Relaxed surfaces of CoAl (Pm-3m)

Miller indices refer to the conventional cell with roughly a = 2.8 Å. A slab's termination, or an adsorbate's site, needn't be the most stable one. Unless it was free, the lattice is the bulk crystal's, which may come from another functional.

A (210) slab (28 Al and 28 Co atoms), relaxed in RPBE:
56
Lattice="5.7479 0 0 0 12.8526 0 0 0 23.0168" pbc="T T F"
Al 1.437 9.821 7.096
Al 4.311 9.821 7.096
Co 0 5.035 7.811
Co 2.874 5.035 7.811
Co 0 11.604 7.764
Co 2.874 11.604 7.764
Al 1.437 0.707 8.195
Al 4.311 0.707 8.195
Al 1.437 6.973 8.213
Al 4.311 6.973 8.213
Co 0 2.577 8.919
Co 2.874 2.577 8.919
Co 0 8.915 8.879
Co 2.874 8.915 8.879
Al 1.437 4.464 9.614
Al 4.311 4.464 9.614
Al 1.437 10.921 9.603
Al 4.311 10.921 9.603
Co 0 6.415 10.237
Co 2.874 6.415 10.237
Co 0 12.85 10.235
Co 2.874 12.85 10.235
Al 1.437 1.931 10.821
Al 4.311 1.931 10.821
Al 1.437 8.333 10.849
Al 4.311 8.333 10.849
Co 0 3.856 11.508
Co 2.874 3.856 11.508
Co 0 10.282 11.508
Co 2.874 10.282 11.508
Al 1.437 5.78 12.196
Al 4.311 5.78 12.196
Al 1.437 12.232 12.167
Al 4.311 12.232 12.167
Co 0 1.296 12.78
Co 2.874 1.296 12.78
Co 0 7.714 12.782
Co 2.874 7.714 12.782
Al 1.437 3.248 13.403
Al 4.311 3.248 13.403
Al 1.437 9.644 13.414
Al 4.311 9.644 13.414
Co 0 5.135 14.098
Co 2.874 5.135 14.098
Co 0 11.649 14.138
Co 2.874 11.649 14.138
Al 1.437 0.738 14.804
Al 4.311 0.738 14.804
Al 1.437 7.004 14.822
Al 4.311 7.004 14.822
Co 0 2.676 15.206
Co 2.874 2.676 15.206
Co 0 8.96 15.253
Co 2.874 8.96 15.253
Al 1.437 10.743 15.921
Al 4.311 10.743 15.921

A (210) slab with N added as an adsorbate (56 Al, 56 Co and 1 N atoms), relaxed in RPBE with the first 60 atoms held:
113
Lattice="11.4957 0 0 0 12.8526 0 0 0 23.0168" pbc="T T F"
Al 1.437 9.821 5.846
Al 4.311 9.821 5.846
Al 7.185 9.821 5.846
Al 10.059 9.821 5.846
Co 0 11.604 6.514
Co 2.874 11.604 6.514
Co 5.748 11.604 6.514
Co 8.622 11.604 6.514
Co 0 5.035 6.561
Co 2.874 5.035 6.561
Co 5.748 5.035 6.561
Co 8.622 5.035 6.561
Al 1.437 0.707 6.945
Al 4.311 0.707 6.945
Al 7.185 0.707 6.945
Al 10.059 0.707 6.945
Al 1.437 6.973 6.963
Al 4.311 6.973 6.963
Al 7.185 6.973 6.963
Al 10.059 6.973 6.963
Co 0 8.915 7.629
Co 2.874 8.915 7.629
Co 5.748 8.915 7.629
Co 8.622 8.915 7.629
Co 0 2.577 7.669
Co 2.874 2.577 7.669
Co 5.748 2.577 7.669
Co 8.622 2.577 7.669
Al 1.437 4.464 8.364
Al 4.311 4.464 8.364
Al 7.185 4.464 8.364
Al 10.059 4.464 8.364
Al 1.437 10.921 8.353
Al 4.311 10.921 8.353
Al 7.185 10.921 8.353
Al 10.059 10.921 8.353
Co 0 6.415 8.987
Co 2.874 6.415 8.987
Co 5.748 6.415 8.987
Co 8.622 6.415 8.987
Co 0 12.85 8.985
Co 2.874 12.85 8.985
Co 5.748 12.85 8.985
Co 8.622 12.85 8.985
Al 1.437 1.931 9.571
Al 4.311 1.931 9.571
Al 7.185 1.931 9.571
Al 10.059 1.931 9.571
Al 1.437 8.333 9.599
Al 4.311 8.333 9.599
Al 7.185 8.333 9.599
Al 10.059 8.333 9.599
Co 0 3.856 10.258
Co 2.874 3.856 10.258
Co 5.748 3.856 10.258
Co 8.622 3.856 10.258
Co 0 10.282 10.258
Co 2.874 10.282 10.258
Co 5.748 10.282 10.258
Co 8.622 10.282 10.258
Al 1.437 5.788 10.929
Al 7.185 5.783 10.947
Al 1.437 12.234 10.917
Al 4.317 12.232 10.915
Al 7.185 12.242 10.919
Al 10.053 12.232 10.915
Al 4.31 5.779 10.954
Al 10.059 5.779 10.954
Co 2.89 1.29 11.538
Co 5.743 1.311 11.534
Co 8.626 1.311 11.534
Co 11.48 1.29 11.538
Co 2.878 7.705 11.541
Co 5.745 7.716 11.537
Co 8.624 7.716 11.537
Co 11.492 7.705 11.541
Al 1.437 3.166 12.01
Al 4.303 3.274 12.18
Al 7.185 3.262 12.163
Al 10.067 3.274 12.18
Al 1.437 9.654 12.167
Al 4.316 9.653 12.164
Al 7.185 9.651 12.168
Al 10.053 9.653 12.164
Co 0.124 5.14 12.948
Co 2.75 5.14 12.948
Co 5.74 5.159 12.853
Co 8.63 5.159 12.853
Co 2.877 11.651 12.881
Co 5.749 11.666 12.889
Co 8.621 11.666 12.889
Co 11.493 11.651 12.881
Al 1.437 0.715 13.582
Al 4.302 0.753 13.566
Al 7.185 0.75 13.555
Al 10.067 0.753 13.566
Al 4.308 7.021 13.584
Al 7.185 7.019 13.586
Al 10.061 7.021 13.584
Al 1.437 7.14 13.564
Co 0.115 2.744 13.939
Co 2.759 2.744 13.939
N 1.437 4.054 13.935
Co 5.748 2.676 13.962
Co 8.622 2.676 13.962
Co 2.898 8.999 14.013
Co 5.746 8.975 14.009
Co 8.623 8.975 14.009
Co 11.472 8.999 14.013
Al 1.437 10.76 14.67
Al 4.326 10.775 14.673
Al 7.185 10.756 14.67
Al 10.044 10.775 14.673

A (210) slab with O added as an adsorbate (56 Al, 56 Co and 1 O atoms), relaxed in RPBE with the first 60 atoms held:
113
Lattice="11.4957 0 0 0 12.8526 0 0 0 23.0168" pbc="T T F"
Al 1.437 9.821 5.846
Al 4.311 9.821 5.846
Al 7.185 9.821 5.846
Al 10.059 9.821 5.846
Co 0 11.604 6.514
Co 2.874 11.604 6.514
Co 5.748 11.604 6.514
Co 8.622 11.604 6.514
Co 0 5.035 6.561
Co 2.874 5.035 6.561
Co 5.748 5.035 6.561
Co 8.622 5.035 6.561
Al 1.437 0.707 6.945
Al 4.311 0.707 6.945
Al 7.185 0.707 6.945
Al 10.059 0.707 6.945
Al 1.437 6.973 6.963
Al 4.311 6.973 6.963
Al 7.185 6.973 6.963
Al 10.059 6.973 6.963
Co 0 8.915 7.629
Co 2.874 8.915 7.629
Co 5.748 8.915 7.629
Co 8.622 8.915 7.629
Co 0 2.577 7.669
Co 2.874 2.577 7.669
Co 5.748 2.577 7.669
Co 8.622 2.577 7.669
Al 1.437 4.464 8.364
Al 4.311 4.464 8.364
Al 7.185 4.464 8.364
Al 10.059 4.464 8.364
Al 1.437 10.921 8.353
Al 4.311 10.921 8.353
Al 7.185 10.921 8.353
Al 10.059 10.921 8.353
Co 0 6.415 8.987
Co 2.874 6.415 8.987
Co 5.748 6.415 8.987
Co 8.622 6.415 8.987
Co 0 12.85 8.985
Co 2.874 12.85 8.985
Co 5.748 12.85 8.985
Co 8.622 12.85 8.985
Al 1.437 1.931 9.571
Al 4.311 1.931 9.571
Al 7.185 1.931 9.571
Al 10.059 1.931 9.571
Al 1.437 8.333 9.599
Al 4.311 8.333 9.599
Al 7.185 8.333 9.599
Al 10.059 8.333 9.599
Co 0 3.856 10.258
Co 2.874 3.856 10.258
Co 5.748 3.856 10.258
Co 8.622 3.856 10.258
Co 0 10.282 10.258
Co 2.874 10.282 10.258
Co 5.748 10.282 10.258
Co 8.622 10.282 10.258
Al 1.438 5.781 10.947
Al 4.312 5.781 10.947
Al 7.184 5.781 10.947
Al 10.058 5.781 10.947
Al 1.443 12.233 10.909
Al 4.31 12.23 10.926
Al 7.186 12.23 10.926
Al 10.052 12.233 10.909
Co 0 1.305 11.515
Co 2.873 1.296 11.533
Co 5.748 1.296 11.53
Co 8.623 1.296 11.533
Co 0 7.716 11.546
Co 2.875 7.717 11.529
Co 5.748 7.716 11.532
Co 8.621 7.717 11.529
Al 1.435 3.249 12.15
Al 10.061 3.249 12.15
Al 4.312 3.245 12.153
Al 7.184 3.245 12.153
Al 1.433 9.654 12.177
Al 4.314 9.651 12.164
Al 7.182 9.651 12.164
Al 10.063 9.654 12.177
Co 5.748 5.133 12.85
Co 0 11.648 12.81
Co 0 5.134 12.851
Co 2.879 5.131 12.85
Co 8.617 5.131 12.85
Co 2.862 11.648 12.915
Co 8.634 11.648 12.915
Co 5.748 11.652 12.9
Al 1.42 0.729 13.544
Al 10.076 0.729 13.544
Al 4.31 0.739 13.559
Al 7.186 0.739 13.559
Al 1.449 7.001 13.556
Al 4.312 7.008 13.573
Al 7.184 7.008 13.573
Al 10.047 7.001 13.556
Co 0 2.676 13.954
Co 2.864 2.675 13.951
Co 5.748 2.682 13.957
Co 8.632 2.675 13.951
Co 0 8.917 13.993
Co 2.881 8.979 13.986
Co 5.748 8.955 14.002
Co 8.615 8.979 13.986
Al 4.319 10.737 14.687
Al 7.177 10.737 14.687
Al 1.432 10.782 14.731
Al 10.063 10.782 14.731
O 0 10.408 15.742

A (210) slab with O added as an adsorbate (56 Al, 56 Co and 1 O atoms), relaxed in RPBE with the first 60 atoms held:
113
Lattice="11.4957 0 0 0 12.8526 0 0 0 23.0168" pbc="T T F"
Al 1.437 9.821 5.846
Al 4.311 9.821 5.846
Al 7.185 9.821 5.846
Al 10.059 9.821 5.846
Co 0 11.604 6.514
Co 2.874 11.604 6.514
Co 5.748 11.604 6.514
Co 8.622 11.604 6.514
Co 0 5.035 6.561
Co 2.874 5.035 6.561
Co 5.748 5.035 6.561
Co 8.622 5.035 6.561
Al 1.437 0.707 6.945
Al 4.311 0.707 6.945
Al 7.185 0.707 6.945
Al 10.059 0.707 6.945
Al 1.437 6.973 6.963
Al 4.311 6.973 6.963
Al 7.185 6.973 6.963
Al 10.059 6.973 6.963
Co 0 8.915 7.629
Co 2.874 8.915 7.629
Co 5.748 8.915 7.629
Co 8.622 8.915 7.629
Co 0 2.577 7.669
Co 2.874 2.577 7.669
Co 5.748 2.577 7.669
Co 8.622 2.577 7.669
Al 1.437 4.464 8.364
Al 4.311 4.464 8.364
Al 7.185 4.464 8.364
Al 10.059 4.464 8.364
Al 1.437 10.921 8.353
Al 4.311 10.921 8.353
Al 7.185 10.921 8.353
Al 10.059 10.921 8.353
Co 0 6.415 8.987
Co 2.874 6.415 8.987
Co 5.748 6.415 8.987
Co 8.622 6.415 8.987
Co 0 12.85 8.985
Co 2.874 12.85 8.985
Co 5.748 12.85 8.985
Co 8.622 12.85 8.985
Al 1.437 1.931 9.571
Al 4.311 1.931 9.571
Al 7.185 1.931 9.571
Al 10.059 1.931 9.571
Al 1.437 8.333 9.599
Al 4.311 8.333 9.599
Al 7.185 8.333 9.599
Al 10.059 8.333 9.599
Co 0 3.856 10.258
Co 2.874 3.856 10.258
Co 5.748 3.856 10.258
Co 8.622 3.856 10.258
Co 0 10.282 10.258
Co 2.874 10.282 10.258
Co 5.748 10.282 10.258
Co 8.622 10.282 10.258
Al 1.437 5.783 10.943
Al 4.313 5.783 10.94
Al 7.185 5.782 10.945
Al 10.056 5.783 10.94
Al 1.437 12.227 10.912
Al 4.312 12.236 10.916
Al 7.185 12.232 10.916
Al 10.058 12.236 10.916
Co 5.751 1.303 11.525
Co 8.619 1.303 11.525
Co -0.001 7.711 11.534
Co 2.875 7.711 11.534
Co 5.749 7.715 11.531
Co 8.621 7.715 11.531
Co 0.017 1.304 11.563
Co 2.857 1.304 11.563
Al 1.437 3.273 12.154
Al 4.311 3.254 12.15
Al 7.185 3.258 12.165
Al 10.059 3.254 12.15
Al 1.437 9.638 12.162
Al 4.315 9.641 12.163
Al 7.185 9.644 12.163
Al 10.055 9.641 12.163
Co 2.891 5.143 12.841
Co 5.746 5.146 12.841
Co 8.623 5.146 12.841
Co 11.478 5.143 12.841
Co 2.885 11.642 12.884
Co 5.754 11.649 12.884
Co 8.616 11.649 12.884
Co 11.484 11.642 12.884
Al 4.336 0.739 13.526
Al 10.034 0.739 13.526
Al 1.437 0.625 13.563
Al 7.185 0.75 13.556
Al 1.437 7 13.572
Al 4.318 7.008 13.576
Al 7.185 7.004 13.578
Al 10.052 7.008 13.576
Co 0.019 2.698 14.032
Co 2.855 2.698 14.032
Co 5.726 2.683 13.955
Co 8.643 2.683 13.955
Co -0.001 8.957 14.001
Co 2.875 8.957 14.001
Co 5.75 8.963 14.004
Co 8.62 8.963 14.004
Al 1.437 10.731 14.671
Al 4.31 10.745 14.67
Al 7.185 10.747 14.672
Al 10.059 10.745 14.67
O 1.437 1.837 14.936
